Relaxed structures from a DFT study of gaseous Ag(allyl); name: (allyl)silver

They can include metastable forms and fragments. An ion may have rearranged or come apart. Learned potentials proposed many of the starting structures.

The neutral form of Ag(allyl) (1 Ag, 3 C and 5 H atoms, singlet), relaxed in ωB97X-D3(BJ):
9
pbc="F F F"
Ag -0.503 -0.32 2.577
C -0.664 0.559 0.662
C 0.503 0.177 -0.159
C 0.514 -0.728 -1.139
H -1.609 0.215 0.239
H -0.709 1.632 0.853
H 1.436 0.691 0.073
H -0.385 -1.274 -1.413
H 1.418 -0.95 -1.694

The cation of Ag(allyl) (1 Ag, 3 C and 5 H atoms, charge +1, doublet), relaxed in ωB97X-D3(BJ):
9
pbc="F F F"
Ag -0.086 -0.779 2.024
C -0.749 0.782 0.469
C 0.435 0.302 -0.117
C 0.49 -0.799 -0.969
H -1.711 0.38 0.16
H -0.751 1.725 1.004
H 1.358 0.846 0.079
H -0.413 -1.337 -1.243
H 1.427 -1.119 -1.407

The anion of Ag(allyl) (1 Ag, 3 C and 5 H atoms, charge -1, doublet), relaxed in ωB97X-D3(BJ):
9
pbc="F F F"
Ag -0.473 -0.391 2.636
C -0.671 0.58 0.644
C 0.46 0.194 -0.184
C 0.515 -0.731 -1.165
H -1.639 0.269 0.243
H -0.674 1.642 0.898
H 1.398 0.703 0.051
H -0.365 -1.298 -1.458
H 1.449 -0.968 -1.665
